Relaxed structures from a DFT study of ZrCl4 adsorbed on TiN(111), with a full layer of O in the places of the next N

They can include metastable forms and reference structures, such as a clean host or a free molecule. Learned potentials proposed many of the starting structures, and made any amorphous part.

A slab (Cl4N36O24Ti48Zr), relaxed in r2SCAN+rVV10 with the first 48 atoms held:
113
Lattice="10.3475 0 0 -5.1737 8.9612 0 0 0 30" pbc="T T F"
O 1.725 0 5
O 6.898 0 5
O -0.862 1.494 5
O 4.311 1.494 5
O 1.725 2.987 5
O 6.898 2.987 5
O -0.862 4.481 5
O 4.311 4.481 5
O -3.449 5.974 5
O 1.725 5.974 5
O -0.862 7.468 5
O 4.311 7.468 5
Ti 3.449 0 5.95
Ti 8.623 0 5.95
Ti 0.862 1.494 5.95
Ti 6.036 1.494 5.95
Ti -1.725 2.987 5.95
Ti 3.449 2.987 5.95
Ti 0.862 4.481 5.95
Ti 6.036 4.481 5.95
Ti -1.725 5.974 5.95
Ti 3.449 5.974 5.95
Ti -4.311 7.468 5.95
Ti 0.862 7.468 5.95
N 0 0 7.17
N 5.174 0 7.17
N 2.587 1.494 7.17
N 7.761 1.494 7.17
N 0 2.987 7.17
N 5.174 2.987 7.17
N -2.587 4.481 7.17
N 2.587 4.481 7.17
N 0 5.974 7.17
N 5.174 5.974 7.17
N -2.587 7.468 7.17
N 2.587 7.468 7.17
Ti 1.725 0 8.389
Ti 6.898 0 8.389
Ti -0.862 1.494 8.389
Ti 4.311 1.494 8.389
Ti 1.725 2.987 8.389
Ti 6.898 2.987 8.389
Ti -0.862 4.481 8.389
Ti 4.311 4.481 8.389
Ti -3.449 5.974 8.389
Ti 1.725 5.974 8.389
Ti -0.862 7.468 8.389
Ti 4.311 7.468 8.389
N 3.45 0.001 9.609
N 8.623 0.002 9.609
N 0.863 1.494 9.609
N 6.036 1.496 9.609
N -1.724 2.99 9.609
N 3.45 2.988 9.609
N 0.864 4.482 9.609
N 6.036 4.483 9.609
N -1.723 5.976 9.609
N 3.451 5.976 9.609
N -4.311 7.469 9.609
N 0.864 7.469 9.609
Ti 0.002 0.001 10.82
Ti 5.175 0.003 10.816
Ti 2.587 1.495 10.818
Ti 7.761 1.498 10.818
Ti 0.001 2.99 10.815
Ti 5.175 2.992 10.821
Ti -2.587 4.485 10.821
Ti 2.59 4.484 10.821
Ti 0.004 5.977 10.818
Ti 5.175 5.977 10.823
Ti -2.587 7.469 10.82
Ti 2.59 7.47 10.82
N 1.726 0.003 12.058
N 6.899 0.004 12.057
N -0.861 1.498 12.056
N 4.312 1.495 12.057
N 1.725 2.989 12.057
N 6.9 2.989 12.059
N -0.86 4.482 12.057
N 4.313 4.484 12.061
N -3.448 5.977 12.061
N 1.725 5.977 12.059
N -0.86 7.47 12.056
N 4.313 7.47 12.06
Ti 3.455 0.013 13.302
Ti 8.63 0.009 13.303
Ti 0.869 1.504 13.304
Ti 6.044 1.506 13.302
Ti -1.72 2.999 13.304
Ti 3.458 3.001 13.303
Ti 0.87 4.494 13.305
Ti 6.041 4.494 13.299
Ti -1.721 5.987 13.303
Ti 3.457 5.986 13.298
Ti -4.305 7.477 13.298
Ti 0.868 7.478 13.303
O -0.004 0.008 14.223
O 5.174 0.001 14.226
O 2.587 1.495 14.227
O 7.762 1.496 14.227
O 0.001 2.988 14.226
O 5.171 2.983 14.223
O -2.578 4.484 14.224
O 2.584 4.475 14.224
O 0.002 5.976 14.227
O -2.58 7.469 14.223
O 2.585 7.476 14.222
O 5.174 5.977 14.254
Cl 6.241 4.062 17.13
Cl 2.952 6.059 17.131
Cl -4.023 7.907 17.135
Zr 5.172 6.007 17.823
Cl 5.172 6.006 20.142

A slab (Cl4N36O24Ti48Zr), relaxed in r2SCAN+rVV10 with the first 48 atoms held:
113
Lattice="10.3475 0 0 -5.1737 8.9612 0 0 0 30" pbc="T T F"
O 1.725 0 5
O 6.898 0 5
O -0.862 1.494 5
O 4.311 1.494 5
O 1.725 2.987 5
O 6.898 2.987 5
O -0.862 4.481 5
O 4.311 4.481 5
O -3.449 5.974 5
O 1.725 5.974 5
O -0.862 7.468 5
O 4.311 7.468 5
Ti 3.449 0 5.95
Ti 8.623 0 5.95
Ti 0.862 1.494 5.95
Ti 6.036 1.494 5.95
Ti -1.725 2.987 5.95
Ti 3.449 2.987 5.95
Ti 0.862 4.481 5.95
Ti 6.036 4.481 5.95
Ti -1.725 5.974 5.95
Ti 3.449 5.974 5.95
Ti -4.311 7.468 5.95
Ti 0.862 7.468 5.95
N 0 0 7.17
N 5.174 0 7.17
N 2.587 1.494 7.17
N 7.761 1.494 7.17
N 0 2.987 7.17
N 5.174 2.987 7.17
N -2.587 4.481 7.17
N 2.587 4.481 7.17
N 0 5.974 7.17
N 5.174 5.974 7.17
N -2.587 7.468 7.17
N 2.587 7.468 7.17
Ti 1.725 0 8.389
Ti 6.898 0 8.389
Ti -0.862 1.494 8.389
Ti 4.311 1.494 8.389
Ti 1.725 2.987 8.389
Ti 6.898 2.987 8.389
Ti -0.862 4.481 8.389
Ti 4.311 4.481 8.389
Ti -3.449 5.974 8.389
Ti 1.725 5.974 8.389
Ti -0.862 7.468 8.389
Ti 4.311 7.468 8.389
N 3.45 0.001 9.609
N 8.624 0.002 9.61
N 0.863 1.495 9.609
N 6.037 1.495 9.609
N -1.724 2.989 9.609
N 3.45 2.989 9.609
N 0.863 4.482 9.61
N 6.036 4.482 9.61
N -1.724 5.976 9.609
N 3.45 5.976 9.61
N -4.311 7.469 9.608
N 0.863 7.469 9.609
Ti 0.004 0.002 10.821
Ti 5.176 0.002 10.819
Ti 2.587 1.497 10.82
Ti 7.761 1.497 10.818
Ti 0.001 2.988 10.818
Ti 5.174 2.988 10.82
Ti -2.584 4.483 10.818
Ti 2.59 4.482 10.818
Ti 0 5.978 10.821
Ti 5.175 5.978 10.819
Ti -2.587 7.469 10.819
Ti 2.587 7.469 10.818
N 1.723 0.002 12.057
N 6.899 0.002 12.059
N -0.862 1.497 12.058
N 4.314 1.499 12.057
N 1.727 2.989 12.059
N 6.901 2.989 12.058
N -0.861 4.482 12.058
N 4.312 4.484 12.059
N -3.447 5.978 12.059
N 1.727 5.977 12.059
N -0.859 7.468 12.057
N 4.313 7.469 12.059
Ti 3.456 0.012 13.276
Ti 8.628 0.013 13.298
Ti 0.873 1.505 13.306
Ti 6.042 1.505 13.306
Ti -1.717 3 13.306
Ti 3.457 2.998 13.308
Ti 0.871 4.491 13.299
Ti 6.045 4.496 13.298
Ti -1.717 5.989 13.306
Ti 3.457 5.988 13.305
Ti -4.302 7.482 13.308
Ti 0.867 7.483 13.309
O 5.173 0.003 14.23
O 10.344 0.002 14.223
O 2.589 1.494 14.23
O 7.76 1.496 14.228
O 0.001 2.987 14.228
O 5.177 2.993 14.222
O -2.585 4.482 14.228
O 2.589 4.481 14.228
O 0.003 5.971 14.222
O 5.175 5.977 14.229
O -2.584 7.47 14.231
O 2.586 7.468 14.229
Cl 4.469 1.97 17.201
Cl -0.503 7.121 17.201
Cl -3.904 8.852 17.199
Zr 3.469 0.007 17.943
Cl 3.469 0.007 20.264

A slab (Cl4N36O24Ti48Zr), relaxed in r2SCAN+rVV10 with the first 48 atoms held:
113
Lattice="10.3475 0 0 -5.1737 8.9612 0 0 0 30" pbc="T T F"
O 1.725 0 5
O 6.898 0 5
O -0.862 1.494 5
O 4.311 1.494 5
O 1.725 2.987 5
O 6.898 2.987 5
O -0.862 4.481 5
O 4.311 4.481 5
O -3.449 5.974 5
O 1.725 5.974 5
O -0.862 7.468 5
O 4.311 7.468 5
Ti 3.449 0 5.95
Ti 8.623 0 5.95
Ti 0.862 1.494 5.95
Ti 6.036 1.494 5.95
Ti -1.725 2.987 5.95
Ti 3.449 2.987 5.95
Ti 0.862 4.481 5.95
Ti 6.036 4.481 5.95
Ti -1.725 5.974 5.95
Ti 3.449 5.974 5.95
Ti -4.311 7.468 5.95
Ti 0.862 7.468 5.95
N 0 0 7.17
N 5.174 0 7.17
N 2.587 1.494 7.17
N 7.761 1.494 7.17
N 0 2.987 7.17
N 5.174 2.987 7.17
N -2.587 4.481 7.17
N 2.587 4.481 7.17
N 0 5.974 7.17
N 5.174 5.974 7.17
N -2.587 7.468 7.17
N 2.587 7.468 7.17
Ti 1.725 0 8.389
Ti 6.898 0 8.389
Ti -0.862 1.494 8.389
Ti 4.311 1.494 8.389
Ti 1.725 2.987 8.389
Ti 6.898 2.987 8.389
Ti -0.862 4.481 8.389
Ti 4.311 4.481 8.389
Ti -3.449 5.974 8.389
Ti 1.725 5.974 8.389
Ti -0.862 7.468 8.389
Ti 4.311 7.468 8.389
N 3.449 0.001 9.618
N 8.624 0.003 9.62
N 0.868 1.477 9.599
N 6.041 1.513 9.599
N -1.725 2.988 9.618
N 3.45 2.99 9.618
N 0.856 4.482 9.613
N 6.045 4.482 9.61
N -1.722 5.976 9.603
N 3.436 5.975 9.59
N -4.301 7.47 9.61
N 0.854 7.469 9.615
Ti 5.202 0.043 10.795
Ti 2.572 1.491 10.838
Ti 7.747 1.504 10.837
Ti 0.031 2.951 10.796
Ti 5.192 3.002 10.845
Ti 2.571 4.504 10.82
Ti 5.129 5.975 10.784
Ti 2.571 7.448 10.81
Ti -5.156 8.953 10.848
Ti -2.547 4.524 10.871
Ti -0.053 5.978 10.872
Ti -2.547 7.431 10.866
N -0.84 4.441 12.018
N 4.313 4.473 12.047
N 1.719 5.977 12.04
N 6.842 5.977 11.998
N -0.841 7.511 12.02
N 4.312 7.481 12.046
N 1.729 0.008 12.066
N 6.901 0.005 12.066
N -0.85 1.488 12.072
N 4.326 1.502 12.072
N 1.726 2.985 12.072
N 6.904 2.983 12.068
Ti -1.703 3.031 13.226
Ti 0.82 4.476 13.182
Ti 6.087 4.529 13.226
Ti 3.533 5.984 13.216
Ti -4.254 7.434 13.229
Ti 0.82 7.482 13.181
Ti -1.703 8.931 13.226
Ti 3.448 3.015 13.318
Ti 3.46 8.955 13.324
Ti 0.865 1.501 13.412
Ti 6.03 1.509 13.423
O 5.179 0.007 14.223
O 2.582 1.508 14.225
O 7.751 1.474 14.226
O 0 2.983 14.227
O 5.176 3.001 14.227
O 5.2 5.976 14.201
O 5.176 8.947 14.223
O -2.555 4.514 14.331
O 2.562 4.594 14.325
O -2.554 7.44 14.332
O 2.561 7.359 14.324
O 0.118 5.977 14.487
Ti -1.712 5.977 15.029
Zr 1.996 5.978 16.034
Cl 0.932 4.159 17.084
Cl 4.07 5.983 17.095
Cl 0.927 7.794 17.082
Cl -2.177 5.975 17.15

A slab (Cl4N36O24Ti48Zr), relaxed in rev-vdW-DF2 with the first 48 atoms held:
113
Lattice="10.362 0 0 -5.181 8.9737 0 0 0 30.042" pbc="T T F"
O 1.727 0 5.007
O 6.908 0 5.007
O -0.863 1.496 5.007
O 4.317 1.496 5.007
O 1.727 2.991 5.007
O 6.908 2.991 5.007
O -0.863 4.487 5.007
O 4.317 4.487 5.007
O -3.454 5.982 5.007
O 1.727 5.982 5.007
O -0.863 7.479 5.007
O 4.317 7.479 5.007
Ti 3.454 0 5.958
Ti 8.635 0 5.958
Ti 0.863 1.496 5.958
Ti 6.045 1.496 5.958
Ti -1.727 2.991 5.958
Ti 3.454 2.991 5.958
Ti 0.863 4.487 5.958
Ti 6.045 4.487 5.958
Ti -1.727 5.982 5.958
Ti 3.454 5.982 5.958
Ti -4.317 7.479 5.958
Ti 0.863 7.479 5.958
N 0 0 7.18
N 5.181 0 7.18
N 2.591 1.496 7.18
N 7.772 1.496 7.18
N 0 2.991 7.18
N 5.181 2.991 7.18
N -2.591 4.487 7.18
N 2.591 4.487 7.18
N 0 5.982 7.18
N 5.181 5.982 7.18
N -2.591 7.479 7.18
N 2.591 7.479 7.18
Ti 1.727 0 8.401
Ti 6.908 0 8.401
Ti -0.863 1.496 8.401
Ti 4.317 1.496 8.401
Ti 1.727 2.991 8.401
Ti 6.908 2.991 8.401
Ti -0.863 4.487 8.401
Ti 4.317 4.487 8.401
Ti -3.454 5.982 8.401
Ti 1.727 5.982 8.401
Ti -0.863 7.479 8.401
Ti 4.317 7.479 8.401
N 3.455 0.001 9.622
N 8.635 0.002 9.622
N 0.864 1.497 9.622
N 6.045 1.498 9.622
N -1.727 2.994 9.622
N 3.455 2.993 9.622
N 0.865 4.489 9.622
N 6.045 4.489 9.622
N -1.726 5.984 9.622
N 3.455 5.984 9.622
N -4.317 7.479 9.622
N 0.865 7.48 9.622
Ti 0.001 0.002 10.835
Ti 5.183 0.003 10.832
Ti 2.592 1.498 10.834
Ti 7.773 1.5 10.834
Ti 0.001 2.994 10.832
Ti 5.182 2.995 10.836
Ti -2.59 4.491 10.835
Ti 2.593 4.49 10.836
Ti 0.003 5.986 10.834
Ti 5.183 5.986 10.838
Ti -2.59 7.48 10.835
Ti 2.593 7.481 10.835
N 1.729 0.004 12.073
N 6.908 0.003 12.072
N -0.862 1.499 12.072
N 4.318 1.497 12.073
N 1.727 2.993 12.072
N 6.91 2.993 12.073
N -0.861 4.489 12.072
N 4.319 4.489 12.075
N -3.452 5.985 12.074
N 1.727 5.985 12.073
N -0.861 7.481 12.073
N 4.319 7.481 12.074
Ti 3.459 0.011 13.321
Ti 8.642 0.009 13.32
Ti 0.87 1.506 13.321
Ti 6.051 1.508 13.321
Ti -1.722 3.003 13.321
Ti 3.462 3.004 13.32
Ti 0.871 4.499 13.322
Ti 6.049 4.499 13.313
Ti -1.724 5.994 13.32
Ti 3.462 5.993 13.313
Ti -4.312 7.487 13.313
Ti 0.871 7.488 13.321
O -0.002 0.006 14.251
O 5.182 0.001 14.254
O 2.591 1.496 14.255
O 7.772 1.497 14.255
O 0 2.993 14.254
O 5.179 2.989 14.252
O -2.584 4.489 14.251
O 2.589 4.484 14.252
O 0.001 5.984 14.255
O 5.182 5.985 14.273
O -2.586 7.479 14.252
O 2.59 7.484 14.252
Cl 6.328 4.101 17.248
Cl 2.964 5.952 17.248
Cl -4.113 7.941 17.248
Zr 5.18 5.998 17.968
Cl 5.181 6 20.293

A slab (Cl4N36O24Ti48Zr), relaxed in vdW-DF2 with the first 48 atoms held:
113
Lattice="10.6041 0 0 -5.3021 9.1834 0 0 0 30.744" pbc="T T F"
O 1.768 0 5.124
O 7.069 0 5.124
O -0.883 1.531 5.124
O 4.418 1.531 5.124
O 1.768 3.061 5.124
O 7.069 3.061 5.124
O -0.883 4.592 5.124
O 4.418 4.592 5.124
O -3.535 6.122 5.124
O 1.768 6.122 5.124
O -0.883 7.653 5.124
O 4.418 7.653 5.124
Ti 3.534 0 6.098
Ti 8.837 0 6.098
Ti 0.883 1.531 6.098
Ti 6.186 1.531 6.098
Ti -1.768 3.061 6.098
Ti 3.534 3.061 6.098
Ti 0.883 4.592 6.098
Ti 6.186 4.592 6.098
Ti -1.768 6.122 6.098
Ti 3.534 6.122 6.098
Ti -4.418 7.653 6.098
Ti 0.883 7.653 6.098
N 0 0 7.348
N 5.302 0 7.348
N 2.651 1.531 7.348
N 7.953 1.531 7.348
N 0 3.061 7.348
N 5.302 3.061 7.348
N -2.651 4.592 7.348
N 2.651 4.592 7.348
N 0 6.122 7.348
N 5.302 6.122 7.348
N -2.651 7.653 7.348
N 2.651 7.653 7.348
Ti 1.768 0 8.597
Ti 7.069 0 8.597
Ti -0.883 1.531 8.597
Ti 4.418 1.531 8.597
Ti 1.768 3.061 8.597
Ti 7.069 3.061 8.597
Ti -0.883 4.592 8.597
Ti 4.418 4.592 8.597
Ti -3.535 6.122 8.597
Ti 1.768 6.122 8.597
Ti -0.883 7.653 8.597
Ti 4.418 7.653 8.597
N 3.535 0 9.847
N 8.836 0.002 9.847
N 0.884 1.531 9.847
N 6.186 1.532 9.847
N -1.768 3.063 9.847
N 3.535 3.061 9.846
N 0.885 4.593 9.847
N 6.186 4.593 9.846
N -1.766 6.123 9.847
N 3.536 6.123 9.846
N -4.418 7.653 9.846
N 0.885 7.654 9.847
Ti 0 0 11.086
Ti 5.302 0.001 11.08
Ti 2.65 1.529 11.084
Ti 7.952 1.533 11.084
Ti 0 3.062 11.08
Ti 5.301 3.063 11.087
Ti -2.651 4.593 11.087
Ti 2.653 4.592 11.087
Ti 0.003 6.123 11.084
Ti 5.303 6.123 11.089
Ti -2.651 7.653 11.086
Ti 2.653 7.654 11.087
N 1.77 0.004 12.349
N 7.069 0.003 12.349
N -0.883 1.534 12.349
N 4.419 1.531 12.349
N 1.768 3.062 12.349
N -0.881 4.593 12.349
N -0.881 7.655 12.349
N 7.072 3.062 12.35
N 4.419 4.594 12.352
N -3.532 6.125 12.351
N 1.767 6.125 12.35
N 4.42 7.656 12.352
Ti 3.544 0.018 13.641
Ti 8.851 0.012 13.643
Ti 0.895 1.547 13.64
Ti 6.198 1.549 13.64
Ti -1.759 3.079 13.64
Ti 3.548 3.084 13.643
Ti 0.893 4.612 13.641
Ti 6.193 4.611 13.624
Ti -1.765 6.14 13.642
Ti 3.549 6.138 13.624
Ti -4.412 7.665 13.626
Ti 0.896 7.668 13.64
O -0.002 0.009 14.557
O 5.303 0.002 14.56
O 2.652 1.532 14.561
O 7.955 1.533 14.561
O 0.001 3.063 14.56
O 5.299 3.056 14.558
O -2.642 4.595 14.557
O 2.648 4.587 14.558
O 0.001 6.125 14.561
O 5.304 6.125 14.581
O -2.642 7.656 14.557
O 2.65 7.662 14.557
Cl 6.436 4.157 17.586
Cl 3.055 6.098 17.587
Cl -4.179 8.056 17.588
Zr 5.305 6.103 18.321
Cl 5.305 6.101 20.682

A slab (Cl4N36O24Ti48Zr), relaxed in rev-vdW-DF2 with the first 48 atoms held:
113
Lattice="10.362 0 0 -5.181 8.9737 0 0 0 30.042" pbc="T T F"
O 1.727 0 5.007
O 6.908 0 5.007
O -0.863 1.496 5.007
O 4.317 1.496 5.007
O 1.727 2.991 5.007
O 6.908 2.991 5.007
O -0.863 4.487 5.007
O 4.317 4.487 5.007
O -3.454 5.982 5.007
O 1.727 5.982 5.007
O -0.863 7.479 5.007
O 4.317 7.479 5.007
Ti 3.454 0 5.958
Ti 8.635 0 5.958
Ti 0.863 1.496 5.958
Ti 6.045 1.496 5.958
Ti -1.727 2.991 5.958
Ti 3.454 2.991 5.958
Ti 0.863 4.487 5.958
Ti 6.045 4.487 5.958
Ti -1.727 5.982 5.958
Ti 3.454 5.982 5.958
Ti -4.317 7.479 5.958
Ti 0.863 7.479 5.958
N 0 0 7.18
N 5.181 0 7.18
N 2.591 1.496 7.18
N 7.772 1.496 7.18
N 0 2.991 7.18
N 5.181 2.991 7.18
N -2.591 4.487 7.18
N 2.591 4.487 7.18
N 0 5.982 7.18
N 5.181 5.982 7.18
N -2.591 7.479 7.18
N 2.591 7.479 7.18
Ti 1.727 0 8.401
Ti 6.908 0 8.401
Ti -0.863 1.496 8.401
Ti 4.317 1.496 8.401
Ti 1.727 2.991 8.401
Ti 6.908 2.991 8.401
Ti -0.863 4.487 8.401
Ti 4.317 4.487 8.401
Ti -3.454 5.982 8.401
Ti 1.727 5.982 8.401
Ti -0.863 7.479 8.401
Ti 4.317 7.479 8.401
N 3.454 0.001 9.631
N 8.636 0.003 9.632
N 0.87 1.48 9.612
N 6.05 1.514 9.613
N -1.728 2.992 9.632
N 3.455 2.994 9.63
N 0.857 4.489 9.626
N 6.054 4.488 9.623
N -1.724 5.984 9.618
N 3.44 5.984 9.603
N -4.308 7.48 9.623
N 0.855 7.479 9.628
Ti 5.207 0.041 10.81
Ti 0.029 2.958 10.812
Ti 2.577 4.508 10.836
Ti 5.139 5.984 10.797
Ti 2.576 7.462 10.828
Ti 2.579 1.494 10.852
Ti 7.76 1.504 10.851
Ti 5.197 3.005 10.858
Ti -2.554 4.527 10.883
Ti -0.048 5.986 10.884
Ti -2.554 7.446 10.878
Ti -5.165 8.968 10.86
N -0.844 4.452 12.038
N 6.857 5.985 12.016
N -0.844 7.517 12.038
N 1.731 0.009 12.08
N 6.91 0.005 12.081
N -0.853 1.49 12.087
N 4.33 1.504 12.087
N 1.728 2.989 12.086
N 6.914 2.987 12.082
N 4.321 4.479 12.06
N 1.721 5.985 12.055
N 4.32 7.493 12.059
Ti -1.703 3.034 13.245
Ti 0.823 4.482 13.203
Ti 6.09 4.536 13.244
Ti 3.53 5.991 13.226
Ti -4.265 7.443 13.246
Ti 0.822 7.492 13.202
Ti -1.703 8.945 13.246
Ti 3.453 3.019 13.34
Ti 3.464 8.968 13.345
Ti 0.867 1.502 13.42
Ti 6.04 1.512 13.43
O 5.205 5.985 14.226
O 5.186 0.004 14.25
O 2.587 1.511 14.253
O 7.764 1.477 14.254
O 0 2.991 14.253
O 5.182 3.006 14.255
O 2.57 4.597 14.35
O 2.568 7.372 14.349
O 5.182 8.959 14.251
O -2.562 4.517 14.355
O -2.562 7.454 14.355
O 0.122 5.986 14.517
Ti -1.715 5.985 15.055
Zr 2.017 5.99 16.073
Cl 0.965 4.167 17.133
Cl 4.1 5.992 17.126
Cl 0.965 7.813 17.133
Cl -2.165 5.983 17.186

A slab (Cl4N36O24Ti48Zr), relaxed in vdW-DF2 with the first 48 atoms held:
113
Lattice="10.6041 0 0 -5.3021 9.1834 0 0 0 30.744" pbc="T T F"
O 1.768 0 5.124
O 7.069 0 5.124
O -0.883 1.531 5.124
O 4.418 1.531 5.124
O 1.768 3.061 5.124
O 7.069 3.061 5.124
O -0.883 4.592 5.124
O 4.418 4.592 5.124
O -3.535 6.122 5.124
O 1.768 6.122 5.124
O -0.883 7.653 5.124
O 4.418 7.653 5.124
Ti 3.534 0 6.098
Ti 8.837 0 6.098
Ti 0.883 1.531 6.098
Ti 6.186 1.531 6.098
Ti -1.768 3.061 6.098
Ti 3.534 3.061 6.098
Ti 0.883 4.592 6.098
Ti 6.186 4.592 6.098
Ti -1.768 6.122 6.098
Ti 3.534 6.122 6.098
Ti -4.418 7.653 6.098
Ti 0.883 7.653 6.098
N 0 0 7.348
N 5.302 0 7.348
N 2.651 1.531 7.348
N 7.953 1.531 7.348
N 0 3.061 7.348
N 5.302 3.061 7.348
N -2.651 4.592 7.348
N 2.651 4.592 7.348
N 0 6.122 7.348
N 5.302 6.122 7.348
N -2.651 7.653 7.348
N 2.651 7.653 7.348
Ti 1.768 0 8.597
Ti 7.069 0 8.597
Ti -0.883 1.531 8.597
Ti 4.418 1.531 8.597
Ti 1.768 3.061 8.597
Ti 7.069 3.061 8.597
Ti -0.883 4.592 8.597
Ti 4.418 4.592 8.597
Ti -3.535 6.122 8.597
Ti 1.768 6.122 8.597
Ti -0.883 7.653 8.597
Ti 4.418 7.653 8.597
N 0.889 1.513 9.835
N 6.19 1.551 9.835
N 0.877 4.591 9.849
N 6.193 4.592 9.846
N -1.764 6.124 9.835
N 3.523 6.124 9.821
N -4.41 7.655 9.846
N 3.535 0.004 9.855
N 8.838 0.002 9.859
N 3.535 3.063 9.858
N 8.836 3.059 9.856
N 0.876 7.656 9.85
Ti 5.251 6.123 11.046
Ti 5.338 0.054 11.065
Ti 2.63 1.525 11.109
Ti 7.931 1.541 11.108
Ti 0.036 3.014 11.064
Ti 5.323 3.073 11.122
Ti -2.602 4.646 11.143
Ti 2.632 4.623 11.079
Ti -0.068 6.126 11.149
Ti -2.602 7.606 11.139
Ti 2.63 7.625 11.072
Ti -5.281 9.177 11.125
N -0.855 4.543 12.302
N 4.416 4.587 12.34
N 1.758 6.124 12.329
N 7.006 6.125 12.282
N -0.855 7.705 12.303
N 4.417 7.663 12.339
N 1.775 0.008 12.362
N 7.072 0.001 12.361
N -0.868 1.526 12.366
N 4.437 1.538 12.366
N 1.768 3.062 12.367
N 7.078 3.058 12.363
Ti -1.747 3.112 13.539
Ti 0.839 4.596 13.5
Ti 6.261 4.644 13.548
Ti 0.839 7.658 13.5
Ti -1.746 9.143 13.538
Ti 3.529 3.102 13.645
Ti 3.646 6.131 13.555
Ti -4.337 7.613 13.55
Ti 3.537 9.164 13.646
Ti 0.881 1.535 13.818
Ti 6.176 1.543 13.822
O 5.335 6.125 14.534
O 5.311 0.011 14.567
O 7.938 1.509 14.566
O 2.639 1.551 14.566
O 0.005 3.053 14.569
O 5.308 3.072 14.568
O -5.296 9.175 14.564
O -2.606 4.637 14.671
O 2.629 4.722 14.664
O 2.628 7.526 14.663
O -2.606 7.613 14.673
O 0.104 6.124 14.846
Ti -1.753 6.125 15.404
Zr 2.088 6.126 16.445
Cl 1.044 4.267 17.533
Cl 4.213 6.133 17.494
Cl 1.034 7.979 17.531
Cl -2.172 6.119 17.576
